Relaxed structures from a DFT study of these cases:
- an O vacancy with added H and F near the interface of amorphous SiO2 on amorphous InGaZnO4
- an O vacancy near the interface of amorphous SiO2 on amorphous InGaZnO4

They can include metastable forms and reference structures, such as a clean host or a free molecule. Learned potentials proposed many of the starting structures, and made any amorphous part.

A periodic cell (FGa20HIn20O149Si35Zn20), relaxed in r2SCAN:
246
Lattice="11 0 0 0 11 0 0 0 26.3236" pbc="T T T"
O 4.775 10.321 0.033
Si 9.313 10.103 0.108
O 7.622 9.984 0.169
O 9.759 0.574 0.447
O 6.746 1.913 0.399
O 4.674 3.765 0.522
O 1.507 7.545 0.538
Zn 8.85 2.181 0.604
Zn 0.436 5.835 0.648
Ga 6.293 0.181 0.73
O 2.202 2.556 0.782
O 2.142 10.499 0.829
In 5.372 5.818 0.867
O 9.521 6.068 1.009
O 6.599 7.503 1.113
O 9.977 9.06 1.19
In 8.572 7.608 1.887
Ga 0.891 8.735 1.939
Zn 2.992 3.923 2.027
In 1.922 1.035 2.229
O 9.055 3.246 2.196
O 1.054 4.763 2.232
O 6.057 10.796 2.49
O 4.31 5.414 2.657
Zn 4.621 9.387 2.706
O 2.713 8.474 2.841
Ga 10.691 3.627 2.891
O 10.962 7.491 3.11
O 0.74 10.266 3.148
O 6.008 2.851 3.161
O 0.463 2.035 3.354
O 3.523 10.942 3.357
Zn 7.866 2.497 3.482
O 3.153 2.556 3.471
Zn 3.662 7 3.738
O 8.143 8.55 3.685
Ga 5.561 4.523 3.774
O 7.02 5.638 3.925
Zn 7.407 10.3 3.864
In 5.049 1.219 4.021
Zn 0.786 5.923 3.95
O 8.562 0.832 4.235
Ga 2.253 9.85 4.165
O 5.135 8.224 4.261
O 10.355 4.531 4.53
In 10.646 0.614 4.666
In 9.944 8.182 4.8
O 2.432 6.135 4.934
Zn 6.826 7.404 4.89
Ga 2.564 2.209 5.193
O 6.173 10.891 5.287
O 1.754 0.56 5.412
O 4.776 4.578 5.444
In 8.39 4.938 5.403
O 7.292 3.14 5.577
O 2.644 9.008 5.717
O 10.557 9.845 5.774
O 4.268 1.89 5.934
O 8.595 6.958 5.872
Zn 5.038 9.313 5.97
O 0.197 6.995 6.098
O 10.115 1.856 6.321
O 1.875 3.56 6.293
Zn 10.872 3.651 6.347
Ga 3.17 4.98 6.282
In 7.931 1.228 6.363
Ga 1.898 7.521 6.519
Ga 5.638 3.492 6.731
O 6.22 7.931 6.94
O 9.453 4.767 7.303
In 2.002 10.478 7.268
O 3.02 6.381 7.444
Ga 10.01 6.618 7.508
O 8.16 10.498 7.498
O 6.147 1.817 7.615
O 4.25 10.13 7.571
Ga 4.52 0.95 7.675
O 6.606 4.895 7.653
Zn 10.036 9.829 7.654
O 4.019 3.902 7.903
Ga 7.524 8.811 7.891
O 2.756 1.255 8.218
O 1.573 8.605 8.187
O 9.226 8.115 8.292
Zn 10.372 1.654 8.354
Ga 2.404 3.034 8.442
Zn 5.67 6.579 8.352
O 8.501 2.209 8.458
O 0.324 10.987 8.478
Ga 7.965 4.012 8.611
O 0.566 3.244 8.748
O 0.367 6.148 8.779
Ga 6.843 1.436 9.401
In 2.294 6.943 9.4
O 4.366 7.592 9.474
O 6.848 9.041 9.606
O 5.048 0.682 9.682
Ga 10.777 4.667 9.659
In 4.772 9.575 9.737
Zn 4.85 4.083 9.842
O 6.63 3.267 9.93
O 8.945 4.884 9.936
Zn 0.926 9.616 9.985
O 3.138 3.022 10.242
O 6.28 6.05 10.427
O 3.471 5.542 10.584
O 2.849 10.078 10.711
O 7.675 0.659 10.85
In 3.134 1.092 10.923
In 8.361 9.588 10.909
O 10.311 10.283 10.861
O 1.395 7.967 11.103
Ga 7.926 5.817 11.23
O 0.525 4.951 11.33
Ga 4.784 6.694 11.311
O 9.757 2.486 11.411
Zn 2.354 4.246 11.521
O 8.963 7.275 11.671
Ga 10.559 0.861 11.815
In 7.731 2.625 11.81
O 1.26 1.562 11.912
O 4.783 8.47 12.004
O 5.715 2.489 12.374
In 0.15 6.88 12.371
Zn 10.533 3.823 12.601
O 7.623 4.61 12.594
In 2.708 8.886 12.698
O 7.581 9.456 12.842
O 3.595 1.067 13.008
O 4.581 5.675 13.071
O 9.918 0.031 13.417
O 2.454 4.122 13.448
O 2.202 6.815 13.422
Si 5.082 1.502 13.531
Ga 5.772 9.149 13.504
Zn 8.519 7.868 13.558
O 5.912 0.103 13.666
O 10.236 5.481 13.657
O 10.409 8.368 13.717
O 1.373 10.138 13.692
Zn 7.898 0.185 13.753
In 1.883 1.994 13.921
In 5.962 4.18 13.904
Si 3.135 5.564 13.901
O 8.193 2.093 14.016
O 10.837 2.658 14.115
Si 10.853 9.87 14.135
O 6.656 7.686 14.376
O 4.088 9.079 14.456
O 5.016 2.505 14.778
Si 9.457 2.534 14.966
Si 9.78 5.442 15.209
O 8.667 6.625 15.444
O 3.494 5.51 15.485
O 9.121 4.011 15.558
O 6.385 5.245 15.555
Si 7.011 6.689 15.625
O 10.459 10.036 15.721
O 2.001 1.889 15.903
Si 4.037 9.545 16.021
O 0.072 5.703 16.131
O 9.683 1.525 16.204
O 5.398 10.396 16.218
O 2.693 10.361 16.343
O 7.929 10.639 16.365
Si 9.514 10.978 16.628
Si 2.396 0.821 17.005
Si 3.65 5.032 17.035
O 6.638 7.396 17.03
Si 6.537 0.026 17.145
O 4.163 8.353 17.088
O 6.314 1.631 17.204
O 4.451 3.652 17.197
O 2.137 4.893 17.61
Si 0.659 5.543 17.616
O 3.761 1.191 17.8
Si 4.936 2.268 17.796
Si 5.255 7.456 17.88
O 4.491 6.049 17.972
O 1.261 0.719 18.145
O 0.722 7.041 18.242
O 9.836 10.798 18.194
O 10.679 4.619 18.512
O 6.496 10.459 18.661
Si 10.922 0.688 19.019
O 10.246 2.134 19.248
F 5.306 2.451 19.338
O 5.712 8.054 19.328
H 6.613 4.055 19.506
Si 1.235 7.421 19.715
O 2.696 8.119 19.673
Si 10.572 3.616 19.773
Si 5.896 9.586 19.885
O 6.245 4.797 19.989
O 3.464 4.37 20.326
O 4.395 9.993 20.359
O 0.237 0.062 20.462
O 0.222 8.44 20.458
O 0.977 3.534 20.582
O 1.362 6.072 20.581
O 9.361 4.137 20.736
Si 3.37 8.889 20.938
Si 4.966 4.564 20.959
Si 2.029 4.673 21.015
O 6.783 9.791 21.215
Si 0.616 9.762 21.323
O 2.189 9.683 21.704
O 4.049 7.778 21.921
O 5.176 3.307 21.994
Si 8.975 4.004 22.297
Si 4.961 6.462 22.251
O 6.502 6.953 22.4
O 7.724 3.023 22.534
O 2.208 4.78 22.617
O 6.106 0.93 22.725
O 10.832 9.826 22.712
Si 6.765 10.438 22.728
O 8.898 8.079 22.838
Si 6.228 2.526 22.936
O 10.312 3.497 23.049
O 8.607 5.442 23.028
O 8.343 10.656 23.09
Si 7.874 6.902 23.212
Si 9.433 9.513 23.408
O 4.458 5.767 23.682
O 6.077 9.467 23.807
Si 2.966 5.152 23.982
O 5.878 2.909 24.481
Si 10.616 3.462 24.642
O 2.259 6.415 24.738
O 2.942 3.773 24.845
O 7.577 6.957 24.819
O 0.759 2.358 24.913
O 9.7 9.457 24.994
O 2.804 9.146 25.084
O 3.038 0.99 25.154
O 10.931 4.948 25.25
O 9.151 3.191 25.323
Si 2.279 2.42 25.488
In 8.721 5.302 25.628
In 6.154 8.499 25.596
Si 2.7 7.636 25.72
Si 3.17 10.527 25.904
Si 5.993 3.235 26.062
O 4.248 7.333 26.208
O 6.91 4.578 26.32

A periodic cell (FGa20HIn20O149Si35Zn20, charge +2), relaxed in HSE06:
246
Lattice="11 0 0 0 11 0 0 0 26.3236" pbc="T T T"
O 4.805 10.331 0
O 6.931 4.56 0.085
Si 9.332 10.056 0.076
O 7.644 9.975 0.193
O 9.818 0.532 0.274
O 6.781 1.904 0.481
Zn 8.93 2.133 0.509
O 1.579 7.516 0.521
O 4.69 3.764 0.599
Zn 0.463 5.831 0.595
Ga 6.303 0.164 0.736
O 2.2 2.531 0.737
O 2.191 10.48 0.823
In 5.423 5.818 0.943
O 9.56 6.079 0.992
O 6.695 7.46 1.108
O 10.019 9.076 1.195
In 8.653 7.617 1.899
Ga 0.934 8.738 1.926
Zn 3.026 3.901 1.991
O 9.137 3.193 2.111
In 1.933 1.026 2.2
O 1.083 4.76 2.204
O 6.042 10.81 2.495
O 4.334 5.432 2.696
Zn 4.597 9.426 2.724
Ga 10.736 3.616 2.856
O 2.706 8.491 2.857
O 10.97 7.504 3.1
O 0.75 10.288 3.126
O 6.042 2.868 3.236
Zn 7.888 2.45 3.314
O 0.507 2.037 3.363
O 3.509 10.969 3.381
O 3.182 2.562 3.457
O 8.173 8.576 3.673
Ga 5.562 4.534 3.823
Zn 3.671 7.022 3.752
O 7.024 5.639 3.919
Zn 0.807 5.926 3.906
Zn 7.41 10.326 3.855
In 5.029 1.25 4.028
O 8.556 0.874 4.222
O 5.142 8.257 4.248
Ga 2.231 9.878 4.17
O 10.355 4.529 4.482
In 10.634 0.64 4.661
Zn 6.848 7.429 4.83
In 9.963 8.183 4.793
O 2.419 6.179 4.961
Ga 2.537 2.232 5.162
In 8.422 4.936 5.332
O 6.176 10.959 5.28
O 1.734 0.59 5.434
O 4.773 4.625 5.487
O 7.263 3.218 5.712
O 2.652 9.055 5.72
O 10.549 9.863 5.73
O 8.614 6.945 5.833
O 4.236 1.923 5.946
Zn 5.049 9.389 5.939
O 0.217 7.031 6.116
O 1.831 3.599 6.21
O 10.063 1.874 6.317
Zn 10.85 3.66 6.317
Ga 3.13 4.974 6.281
In 7.88 1.262 6.355
Ga 1.932 7.547 6.495
Ga 5.622 3.525 6.764
O 6.21 7.99 6.875
O 9.404 4.782 7.282
In 2.001 10.512 7.266
O 3.179 6.458 7.411
Ga 9.995 6.625 7.478
O 8.133 10.51 7.458
Zn 10.001 9.851 7.596
O 4.248 10.19 7.572
Ga 4.489 1.008 7.667
O 6.104 1.863 7.684
O 3.916 3.937 7.909
O 6.422 4.891 7.867
Ga 7.507 8.818 7.884
Zn 5.28 6.659 7.994
O 1.609 8.62 8.173
O 2.751 1.274 8.304
Zn 10.344 1.671 8.318
O 9.207 8.121 8.254
O 0.307 10.99 8.441
O 8.458 2.231 8.509
Ga 2.395 3.053 8.55
Ga 7.942 4.042 8.608
O 0.395 6.135 8.733
O 0.557 3.247 8.761
In 2.265 6.983 9.387
Ga 6.823 1.484 9.469
O 4.364 7.665 9.469
O 6.83 9.097 9.591
Ga 10.788 4.684 9.654
In 4.757 9.643 9.705
O 5.046 0.709 9.752
Zn 4.926 4.261 9.775
O 8.951 4.939 9.89
Zn 0.888 9.643 9.947
O 6.621 3.26 10.091
O 3.17 3.088 10.314
O 3.443 5.647 10.584
O 6.225 5.977 10.635
O 2.828 10.117 10.726
O 10.222 10.297 10.772
In 3.133 1.132 10.883
In 8.303 9.605 10.908
O 7.627 0.71 10.976
O 1.361 8.012 11.088
Ga 7.959 5.867 11.172
Ga 4.756 6.84 11.24
O 0.551 4.972 11.317
O 9.75 2.531 11.421
Zn 2.432 4.325 11.607
Ga 10.475 0.868 11.699
O 8.965 7.318 11.665
O 1.222 1.432 11.864
In 7.735 2.665 11.893
O 4.757 8.573 12.016
In 0.148 6.888 12.338
Zn 10.66 3.798 12.617
O 7.773 4.674 12.582
In 2.681 8.959 12.645
O 5.742 2.688 12.894
O 7.537 9.453 12.85
O 3.596 1.149 12.993
O 4.535 5.953 13.11
O 9.921 0.022 13.344
O 2.506 4.322 13.514
O 2.155 7.011 13.471
Zn 8.523 7.885 13.548
Ga 5.75 9.171 13.525
In 6.013 4.601 13.632
O 5.902 0.14 13.738
Zn 7.897 0.203 13.662
Si 5.005 1.481 13.712
O 10.329 5.476 13.662
O 10.423 8.38 13.673
O 1.358 10.207 13.768
In 1.677 1.458 13.913
Si 3.092 5.765 13.93
O 8.229 2.066 14.02
O 10.868 2.602 14.115
Si 10.803 9.873 14.112
O 6.657 7.724 14.454
O 4.08 9.202 14.485
Si 9.487 2.504 14.963
O 4.658 2.091 15.168
Si 9.827 5.414 15.186
O 8.689 6.587 15.388
O 9.161 3.991 15.529
O 6.372 5.236 15.482
O 3.468 5.775 15.546
Si 7.057 6.66 15.618
O 10.365 10.013 15.671
O 1.781 1.622 15.888
Si 4.05 9.528 16.073
O 9.679 1.506 16.215
O 0.069 5.687 16.168
O 5.381 10.381 16.406
O 7.903 10.658 16.474
O 2.709 10.245 16.567
Si 9.497 10.965 16.639
Si 4.801 2.25 16.773
Si 3.566 5.085 16.98
O 4.249 8.191 16.965
Si 2.341 0.752 17.087
O 4.482 3.798 17.071
O 6.738 7.239 17.099
Si 6.542 0.11 17.242
O 6.284 1.712 17.165
O 3.74 1.39 17.617
O 2.124 4.923 17.647
Si 0.586 5.493 17.666
Si 5.374 7.529 17.872
O 4.509 6.067 18.137
O 9.931 10.697 18.156
O 1.344 0.708 18.347
O 0.615 6.963 18.334
O 10.619 4.503 18.494
O 6.541 10.632 18.78
Si 10.917 0.592 19.078
H 4.631 5.718 19.062
O 10.158 2.005 19.249
O 5.779 8.169 19.28
F 5.543 3.203 19.597
O 2.65 8.151 19.591
Si 10.368 3.512 19.748
Si 1.262 7.324 19.757
Si 5.902 9.694 19.918
O 4.362 10.036 20.281
O 3.156 3.718 20.501
O 1.638 5.931 20.472
O 0.13 10.89 20.501
O 0.265 8.241 20.628
O 0.669 3.495 20.684
O 9.125 4.014 20.667
O 5.018 5.425 20.746
Si 4.721 3.804 20.789
Si 3.349 8.916 20.847
Si 1.849 4.467 21.099
O 6.736 9.8 21.27
Si 0.606 9.643 21.389
O 4.095 7.769 21.73
O 2.2 9.662 21.685
Si 4.972 6.46 22.039
O 5.101 3.072 22.14
Si 8.886 3.924 22.268
O 6.495 6.862 22.291
O 7.656 2.937 22.578
O 1.961 4.695 22.683
O 8.867 7.999 22.799
O 10.866 9.702 22.797
Si 6.797 10.348 22.812
O 6.113 0.812 22.945
O 8.551 5.377 22.933
O 10.248 3.46 22.989
Si 6.227 2.403 23.093
O 8.381 10.567 23.107
Si 7.84 6.822 23.161
O 4.363 5.601 23.278
Si 9.434 9.39 23.427
O 6.141 9.298 23.817
Si 2.933 5.086 23.902
O 5.889 2.888 24.592
Si 10.615 3.499 24.57
O 2.391 6.386 24.707
O 0.779 2.416 24.841
O 3.016 3.738 24.804
O 7.53 6.843 24.759
O 9.637 9.274 25.012
O 3.02 0.96 25.116
O 2.863 9.114 25.08
O 10.921 4.987 25.169
O 9.166 3.227 25.286
Si 2.287 2.404 25.443
In 6.216 8.445 25.636
In 8.718 5.295 25.657
Si 2.776 7.607 25.713
Si 3.198 10.512 25.884
Si 6.015 3.224 26.169
O 4.326 7.29 26.194

A periodic cell (FGa20HIn20O149Si35Zn20), relaxed in HSE06:
246
Lattice="11 0 0 0 11 0 0 0 26.3236" pbc="T T T"
Si 9.323 10.118 0.102
O 7.636 9.993 0.197
O 9.772 0.583 0.434
O 6.76 1.929 0.388
O 4.699 3.773 0.522
O 1.533 7.563 0.522
Zn 8.871 2.194 0.574
Ga 6.295 0.2 0.72
Zn 0.426 5.873 0.657
O 2.218 2.579 0.769
In 5.36 5.82 0.848
O 2.204 10.544 0.824
O 9.508 6.096 1.026
O 6.599 7.492 1.078
O 9.99 9.066 1.169
In 8.556 7.654 1.846
Ga 0.91 8.735 1.947
Zn 2.972 3.936 2.042
In 1.929 1.053 2.217
O 9.055 3.245 2.183
O 1.034 4.77 2.231
O 6.035 10.807 2.474
O 4.314 5.424 2.647
Zn 4.603 9.412 2.739
O 2.717 8.492 2.849
Ga 10.682 3.627 2.887
O 10.985 7.506 3.114
O 0.75 10.282 3.118
O 5.987 2.847 3.188
O 0.446 2.027 3.326
O 3.51 10.96 3.387
Zn 7.852 2.507 3.458
O 3.124 2.56 3.472
O 8.142 8.564 3.648
Zn 3.652 7.009 3.747
Ga 5.539 4.521 3.782
Zn 7.403 10.319 3.845
O 6.999 5.618 3.935
In 5.037 1.221 4.035
Zn 0.776 5.921 3.954
O 8.549 0.854 4.23
Ga 2.229 9.87 4.174
O 5.129 8.229 4.274
O 10.34 4.527 4.524
In 10.628 0.628 4.648
In 9.928 8.172 4.776
O 2.422 6.139 4.941
Zn 6.826 7.402 4.859
Ga 2.546 2.2 5.194
O 6.17 10.9 5.273
O 1.72 0.561 5.413
In 8.387 4.944 5.391
O 4.75 4.569 5.45
O 7.284 3.161 5.595
O 2.594 9.016 5.721
O 10.511 9.851 5.716
O 8.579 6.959 5.824
O 4.243 1.877 5.923
Zn 5.064 9.322 5.982
O 0.177 7.012 6.1
O 10.095 1.858 6.311
O 1.856 3.559 6.276
Zn 10.854 3.653 6.349
Ga 3.145 4.976 6.288
In 7.92 1.249 6.356
Ga 1.878 7.524 6.528
Ga 5.63 3.511 6.739
O 6.228 7.95 6.967
O 9.433 4.791 7.293
In 1.985 10.478 7.271
O 2.974 6.37 7.453
Ga 10.007 6.624 7.51
O 8.151 10.52 7.476
O 6.118 1.829 7.607
Zn 10.021 9.836 7.6
O 4.234 10.141 7.562
Ga 4.494 0.961 7.663
O 6.577 4.897 7.682
O 3.985 3.887 7.902
Ga 7.522 8.845 7.904
O 2.73 1.254 8.191
O 1.572 8.61 8.199
Zn 10.349 1.652 8.346
O 9.215 8.125 8.254
O 8.473 2.223 8.448
Zn 5.696 6.608 8.386
Ga 2.379 3.02 8.451
O 0.3 10.976 8.46
Ga 7.945 4.017 8.615
O 0.545 3.255 8.739
O 0.353 6.158 8.79
Ga 6.802 1.464 9.391
In 2.288 6.951 9.406
O 4.353 7.604 9.488
O 6.839 9.088 9.612
O 5.018 0.687 9.669
Ga 10.767 4.676 9.66
In 4.745 9.586 9.71
Zn 4.813 4.064 9.828
O 6.604 3.278 9.94
O 8.936 4.874 9.933
Zn 0.902 9.61 9.999
O 3.103 3.001 10.248
O 6.293 6.095 10.44
O 3.476 5.54 10.578
O 2.844 10.079 10.713
O 7.642 0.692 10.826
In 8.317 9.669 10.928
O 10.28 10.3 10.865
In 3.123 1.082 10.954
O 1.391 7.947 11.124
Ga 7.926 5.804 11.237
O 0.507 4.946 11.335
Ga 4.781 6.692 11.318
O 9.745 2.468 11.437
Zn 2.345 4.26 11.522
O 8.975 7.233 11.7
In 7.725 2.608 11.819
Ga 10.554 0.855 11.853
O 1.257 1.538 11.94
O 4.76 8.45 12.032
O 5.729 2.466 12.397
In 0.133 6.869 12.386
Zn 10.509 3.826 12.613
O 7.614 4.587 12.586
In 2.699 8.844 12.713
O 7.557 9.47 12.847
O 3.594 1.083 13.021
O 4.579 5.648 13.076
O 9.908 0.006 13.435
O 2.456 4.106 13.449
O 2.211 6.784 13.447
Zn 8.504 7.87 13.547
Ga 5.756 9.138 13.522
Si 5.079 1.5 13.554
O 5.89 0.096 13.723
O 10.263 5.473 13.7
O 10.394 8.35 13.727
O 1.361 10.087 13.681
Zn 7.88 0.168 13.862
In 1.884 2.012 13.926
In 5.967 4.171 13.906
Si 3.145 5.536 13.919
O 8.199 2.092 14.028
O 10.834 2.652 14.113
Si 10.848 9.845 14.138
O 6.668 7.693 14.398
O 4.078 9.05 14.469
O 5.002 2.522 14.78
Si 9.462 2.534 14.971
Si 9.794 5.444 15.245
O 6.396 5.239 15.542
O 3.521 5.436 15.499
O 8.669 6.613 15.463
O 9.148 4.005 15.583
Si 7.019 6.679 15.634
O 10.451 10.015 15.722
O 1.911 1.769 15.887
Si 4.008 9.475 16.04
O 9.682 1.511 16.194
O 0.061 5.734 16.189
O 5.371 10.313 16.269
O 7.905 10.652 16.276
O 2.646 10.257 16.363
Si 9.492 10.967 16.596
Si 2.324 0.723 16.994
O 6.635 7.368 17.043
Si 3.664 4.984 17.058
O 4.133 8.258 17.077
Si 6.532 10.99 17.126
O 6.26 1.582 17.194
O 4.426 3.59 17.293
O 2.143 4.887 17.609
O 3.699 1.112 17.74
Si 0.674 5.555 17.66
Si 4.881 2.167 17.823
Si 5.253 7.421 17.89
O 4.534 5.986 17.993
O 1.205 0.634 18.153
O 9.753 10.783 18.166
O 0.787 7.044 18.301
O 10.689 4.628 18.547
O 6.596 10.43 18.637
Si 10.847 0.651 19
O 10.213 2.118 19.211
O 5.716 8.072 19.31
F 5.198 2.151 19.388
H 5.942 4.219 19.663
Si 10.505 3.594 19.771
Si 1.345 7.376 19.772
O 2.772 8.134 19.754
Si 5.933 9.601 19.854
O 3.335 3.897 20.298
O 4.439 10.074 20.28
O 0.089 10.983 20.434
O 1.545 5.972 20.518
O 0.327 8.347 20.573
O 0.843 3.494 20.666
O 9.278 4.111 20.713
Si 4.891 4.216 20.667
Si 3.403 9.037 20.948
Si 2.025 4.521 21.011
O 4.766 5.794 21.025
O 6.79 9.786 21.205
Si 0.623 9.761 21.322
O 2.207 9.877 21.621
O 5.25 3.326 21.979
O 4.091 8.074 22.073
Si 8.967 4.02 22.292
Si 4.941 6.716 22.297
O 6.509 7.031 22.44
O 7.757 3.012 22.588
O 2.231 4.719 22.601
O 6.14 0.928 22.716
O 10.893 9.815 22.741
Si 6.816 10.447 22.707
O 8.934 8.093 22.829
Si 6.257 2.52 22.939
O 10.32 3.566 23.041
O 8.58 5.468 22.969
O 8.401 10.673 23.02
Si 7.899 6.932 23.212
Si 9.467 9.527 23.393
O 4.447 5.83 23.59
O 6.174 9.492 23.822
Si 2.979 5.181 23.937
O 5.867 2.897 24.474
Si 10.635 3.531 24.628
O 2.274 6.455 24.683
O 7.628 6.975 24.818
O 0.791 2.442 24.892
O 2.981 3.834 24.853
O 9.686 9.483 24.982
O 3.045 1.032 25.131
O 2.814 9.179 25.076
O 10.922 5.017 25.241
O 9.185 3.238 25.324
Si 2.306 2.471 25.475
In 8.726 5.326 25.649
In 6.182 8.518 25.593
Si 2.712 7.661 25.689
Si 3.194 10.567 25.878
Si 6.003 3.245 26.047
O 4.26 7.337 26.165
O 6.904 4.599 26.279
O 4.804 10.357 26.296

A periodic cell (FGa20HIn20O149Si35Zn20), relaxed in HSE06:
246
Lattice="11 0 0 0 11 0 0 0 26.3236" pbc="T T T"
O 4.766 10.333 0.004
Si 9.315 10.078 0.081
O 7.626 9.959 0.182
O 9.764 0.545 0.405
O 6.732 1.891 0.457
O 1.565 7.502 0.529
Zn 8.852 2.144 0.581
O 4.652 3.743 0.576
Zn 0.448 5.809 0.576
Ga 6.275 0.145 0.722
O 2.162 2.517 0.717
O 2.15 10.468 0.812
In 5.388 5.793 0.902
O 9.545 6.031 1.014
O 6.685 7.423 1.066
O 10.007 9.039 1.144
In 8.637 7.601 1.868
Ga 0.933 8.724 1.917
Zn 2.992 3.877 1.98
In 1.905 1.015 2.192
O 9.053 3.218 2.171
O 1.049 4.734 2.188
O 6.04 10.766 2.484
O 4.319 5.412 2.669
Zn 4.6 9.389 2.739
O 2.721 8.472 2.847
Ga 10.689 3.606 2.856
O 10.97 7.49 3.086
O 0.745 10.257 3.116
O 5.989 2.831 3.203
O 0.437 2.002 3.31
O 3.123 2.534 3.441
Zn 7.851 2.474 3.44
O 3.504 10.945 3.358
O 8.162 8.546 3.643
Ga 5.535 4.502 3.799
Zn 3.663 6.995 3.755
O 7.002 5.597 3.925
Zn 0.793 5.903 3.898
Zn 7.406 10.294 3.853
In 5.032 1.197 4.023
O 8.547 0.837 4.235
Ga 2.23 9.861 4.164
O 5.143 8.213 4.277
O 10.349 4.513 4.491
In 10.629 0.619 4.652
Zn 6.841 7.389 4.847
In 9.945 8.16 4.772
O 2.411 6.137 4.932
Ga 2.55 2.2 5.172
O 6.168 10.891 5.277
O 1.729 0.557 5.4
In 8.404 4.921 5.359
O 4.745 4.574 5.463
O 7.276 3.155 5.616
O 2.635 9.015 5.707
O 10.545 9.835 5.71
O 8.585 6.936 5.81
O 4.251 1.882 5.912
Zn 5.061 9.312 5.991
O 0.183 7.003 6.088
O 1.845 3.56 6.232
O 10.085 1.849 6.316
Zn 10.858 3.639 6.328
Ga 3.127 4.966 6.287
In 7.907 1.239 6.36
Ga 1.887 7.523 6.5
Ga 5.623 3.502 6.737
O 6.238 7.955 6.977
O 9.426 4.768 7.272
In 1.994 10.477 7.255
O 3.003 6.382 7.435
Ga 10.002 6.605 7.488
O 8.179 10.508 7.457
O 6.11 1.83 7.632
Zn 10.043 9.806 7.589
O 4.249 10.151 7.58
Ga 4.485 0.971 7.663
O 6.543 4.877 7.719
O 3.957 3.877 7.907
Ga 7.53 8.851 7.919
O 2.726 1.255 8.173
O 9.217 8.106 8.245
O 1.567 8.611 8.152
Zn 10.339 1.638 8.348
Zn 5.67 6.623 8.36
O 8.46 2.216 8.476
Ga 2.382 3.002 8.502
O 0.305 10.968 8.452
Ga 7.944 4.014 8.611
O 0.549 3.233 8.749
O 0.362 6.132 8.752
Ga 6.783 1.485 9.426
In 2.272 6.968 9.374
O 4.341 7.646 9.481
O 6.856 9.14 9.624
O 5.003 0.722 9.715
Ga 10.779 4.667 9.652
In 4.755 9.624 9.736
Zn 4.816 4.106 9.796
O 8.945 4.897 9.903
O 6.594 3.288 9.995
Zn 0.889 9.656 9.988
O 3.122 3.008 10.287
O 6.288 6.127 10.413
O 3.482 5.561 10.551
O 2.855 10.13 10.752
O 7.597 0.724 10.889
O 10.275 10.373 10.858
O 1.354 7.995 11.033
In 8.326 9.704 10.962
In 3.161 1.118 11.07
Ga 7.94 5.857 11.176
O 0.522 4.962 11.319
Ga 4.773 6.754 11.267
O 9.772 2.492 11.434
Zn 2.367 4.298 11.544
O 8.967 7.291 11.666
Ga 10.594 0.893 11.884
In 7.752 2.626 11.85
O 1.293 1.595 12.011
O 4.785 8.504 12.009
In 0.115 6.905 12.321
O 7.654 4.641 12.532
O 5.753 2.587 12.615
Zn 10.528 3.845 12.615
In 2.715 8.876 12.665
O 7.57 9.478 12.882
O 4.542 5.746 13.056
O 3.643 1.226 13.156
O 2.161 6.853 13.28
O 9.946 0.018 13.441
O 2.484 4.183 13.488
Zn 8.518 7.872 13.562
Ga 5.755 9.148 13.553
O 1.399 10.113 13.611
O 5.927 0.114 13.746
Si 5.142 1.515 13.702
O 10.251 5.49 13.662
O 10.412 8.369 13.68
In 5.98 4.336 13.778
Zn 7.939 0.149 13.888
Si 3.091 5.671 13.896
In 1.867 2.088 14.018
O 8.223 2.07 13.998
O 10.828 2.682 14.136
Si 10.906 9.849 14.109
O 6.631 7.674 14.364
O 4.074 9.073 14.467
O 5.185 2.447 15.025
Si 9.454 2.506 14.989
Si 9.749 5.428 15.196
O 8.616 6.596 15.38
O 6.319 5.246 15.484
O 3.315 5.854 15.473
O 9.106 3.991 15.552
Si 6.977 6.675 15.606
O 10.614 9.996 15.694
O 1.872 1.706 15.938
Si 4.109 9.441 16.067
O 9.674 1.446 16.173
O 10.973 5.759 16.167
O 5.598 10.055 16.229
O 2.876 10.359 16.491
O 8.128 10.386 16.473
Si 9.672 10.896 16.64
O 3.873 3.633 16.68
Si 5.182 2.515 16.79
O 6.542 1.415 16.879
Si 3.471 5.118 16.941
O 6.636 7.297 17.044
Si 2.645 0.881 17.057
O 4.126 8.182 17.066
Si 6.672 10.868 17.12
O 4.135 1.37 17.44
H 6.057 3.533 17.368
O 2.022 5.156 17.676
Si 0.496 5.634 17.675
O 4.528 5.881 17.938
Si 5.237 7.326 17.872
O 10.23 10.745 18.133
O 0.428 7.107 18.349
O 1.664 0.839 18.363
O 10.547 4.632 18.523
O 6.566 10.409 18.678
Si 0.199 0.707 19.01
O 10.353 2.08 19.116
O 5.69 7.993 19.292
F 5.487 3.152 19.643
O 2.572 8.15 19.607
Si 10.395 3.56 19.717
Si 1.123 7.442 19.753
Si 5.886 9.531 19.837
O 4.369 9.952 20.248
O 3.148 4.015 20.424
O 0.367 0.09 20.489
O 9.095 3.914 20.635
O 1.369 6.071 20.559
O 0.183 8.45 20.59
O 0.665 3.581 20.704
Si 4.702 3.888 20.773
Si 3.346 8.86 20.843
O 5.258 5.391 20.937
Si 1.806 4.621 21.075
O 6.707 9.706 21.218
Si 0.663 9.789 21.374
O 4.062 7.703 21.745
O 2.238 9.633 21.731
O 4.908 3.036 22.125
Si 5.026 6.466 22.114
Si 8.812 3.92 22.222
O 6.494 7.012 22.445
O 7.509 3.037 22.557
O 1.98 4.765 22.67
Si 6.756 10.342 22.722
O 6.073 0.811 22.795
O 8.561 5.419 22.831
O 8.95 8.045 22.807
O 10.863 9.89 22.755
Si 6.095 2.398 23.013
O 10.135 3.411 22.998
O 8.337 10.596 23.023
Si 7.913 6.869 23.157
O 4.392 5.639 23.388
Si 9.45 9.49 23.376
O 6.115 9.383 23.833
Si 2.938 5.096 23.906
O 5.784 2.788 24.557
Si 10.555 3.463 24.56
O 2.352 6.363 24.745
O 0.737 2.396 24.817
O 2.97 3.728 24.791
O 7.657 6.88 24.773
O 9.658 9.424 24.968
O 2.976 0.946 25.103
O 2.831 9.103 25.08
O 10.871 4.958 25.151
O 9.135 3.19 25.331
Si 2.246 2.393 25.421
In 6.237 8.428 25.59
In 8.701 5.265 25.669
Si 2.759 7.598 25.714
Si 3.167 10.504 25.878
Si 5.953 3.188 26.11
O 4.315 7.295 26.183
O 6.862 4.543 26.294
